Relaxed structures: Ge/Si0.9375Ge0.0625 on Si0.3125Ge0.6875(001)

Each layer is strained to the substrate's lattice, and an alloy is one quasirandom cell.

Bulk Si0.9375Ge0.0625, strained in its (001) plane (Si0.9375Ge0.0625), relaxed in r2SCAN+rVV10:
{"group": "C2", "cell": {"a": 11.164, "b": 11.164, "c": 10.671, "beta": 90.0}, "sites": [["Ge", "4c", 0.1255, 0.875, 0.3746], ["Si", "2a", 0, 0.2504, 0], ["Si", "2a", 0, 0.75, 0], ["Si", "2b", 0, 0.2501, 0.5], ["Si", "2b", 0, 0.7469, 0.5], ["Si", "4c", 0.0002, 0.4997, 0.7505], ["Si", "4c", 0.0016, 0.0015, 0.7518], ["Si", "4c", 0.1245, 0.375, 0.3745], ["Si", "4c", 0.1246, 0.3749, 0.8755], ["Si", "4c", 0.1249, 0.1254, 0.1246], ["Si", "4c", 0.125, 0.6245, 0.6254], ["Si", "4c", 0.1251, 0.6245, 0.1245], ["Si", "4c", 0.1251, 0.1255, 0.6256], ["Si", "4c", 0.1255, 0.875, 0.8754], ["Si", "4c", 0.2482, 0.2487, 0.7524], ["Si", "4c", 0.2484, 0.5016, 0.498], ["Si", "4c", 0.2498, 0.4998, 0.9994], ["Si", "4c", 0.25, 0.2501, 0.2501]]}

A superlattice of the two layers (50 Ge and 46 Si atoms), relaxed in r2SCAN:
96
Lattice="7.8941 0 0 0 7.8941 0 0 0 33.1152" pbc="T T T"
Ge 3.947 -0.001 0.693
Ge 0 3.949 0.695
Ge 3.947 3.948 0.692
Ge 0 7.892 0.696
Ge 1.974 3.948 2.127
Ge 5.92 3.948 2.127
Ge 1.974 7.893 2.127
Ge 5.92 7.893 2.127
Ge 1.974 1.974 3.554
Ge 5.92 1.974 3.554
Ge 1.974 5.921 3.555
Ge 5.92 5.92 3.555
Ge 0 1.974 4.982
Ge 3.947 1.974 4.983
Ge 0 5.92 4.983
Ge 3.947 5.92 4.984
Ge 0 0 6.412
Ge 3.947 0 6.412
Ge 0 3.947 6.412
Ge 3.947 3.947 6.412
Ge 1.973 0 7.841
Ge 5.921 0 7.841
Ge 1.973 3.947 7.841
Ge 5.921 3.947 7.841
Ge 1.974 1.974 9.27
Ge 5.921 1.974 9.27
Ge 1.973 5.921 9.27
Ge 5.921 5.921 9.27
Ge 0 1.974 10.698
Ge 3.947 1.974 10.698
Ge 0 5.921 10.699
Ge 3.947 5.921 10.698
Ge 0 0.001 12.127
Ge 3.947 0 12.127
Ge 0 3.946 12.127
Ge 3.947 3.947 12.127
Ge 1.974 -0.001 13.556
Ge 5.921 -0.001 13.555
Ge 1.974 3.948 13.557
Ge 5.921 3.948 13.556
Ge 1.973 1.973 14.985
Ge 5.921 1.973 14.984
Ge 1.975 5.921 14.986
Ge 5.92 5.921 14.985
Ge 3.948 1.973 16.418
Ge 7.893 1.973 16.419
Ge 3.948 5.921 16.418
Ge 7.893 5.921 16.418
Si -0.001 0 17.793
Si 3.948 0.001 17.792
Si 3.949 3.946 17.789
Si 7.892 3.947 17.79
Si 1.975 0 19.113
Si 5.919 0 19.115
Si 1.975 3.947 19.104
Si 5.919 3.947 19.115
Si 1.974 1.979 20.436
Si 5.92 1.973 20.445
Si 1.975 5.915 20.437
Si 5.92 5.921 20.446
Si 0.004 1.977 21.764
Si 3.943 1.977 21.772
Si 0.004 5.917 21.77
Si 3.943 5.917 21.773
Si 0.025 0.005 23.081
Si 3.922 0 23.09
Si 0.001 3.942 23.103
Si 3.946 3.947 23.111
Si 1.969 0.004 24.437
Ge 5.925 0.004 24.438
Si 1.969 3.943 24.438
Si 5.925 3.943 24.439
Si 1.973 1.974 25.777
Si 5.921 1.999 25.799
Si 1.948 5.92 25.756
Si 5.945 5.896 25.778
Si 0.004 1.978 27.117
Si 3.943 1.978 27.118
Si 0.004 5.916 27.116
Ge 3.943 5.916 27.117
Si 0 0.001 28.444
Si 3.947 0.025 28.465
Si 0.005 3.946 28.452
Si 3.942 3.922 28.474
Si 1.97 0.004 29.783
Si 5.925 0.004 29.782
Si 1.97 3.942 29.793
Si 5.925 3.942 29.784
Si 1.968 1.971 31.121
Si 5.926 1.973 31.118
Si 1.974 5.923 31.112
Si 5.921 5.921 31.108
Si -0.001 1.973 32.444
Si 3.948 1.973 32.435
Si -0.001 5.921 32.433
Si 3.948 5.921 32.433
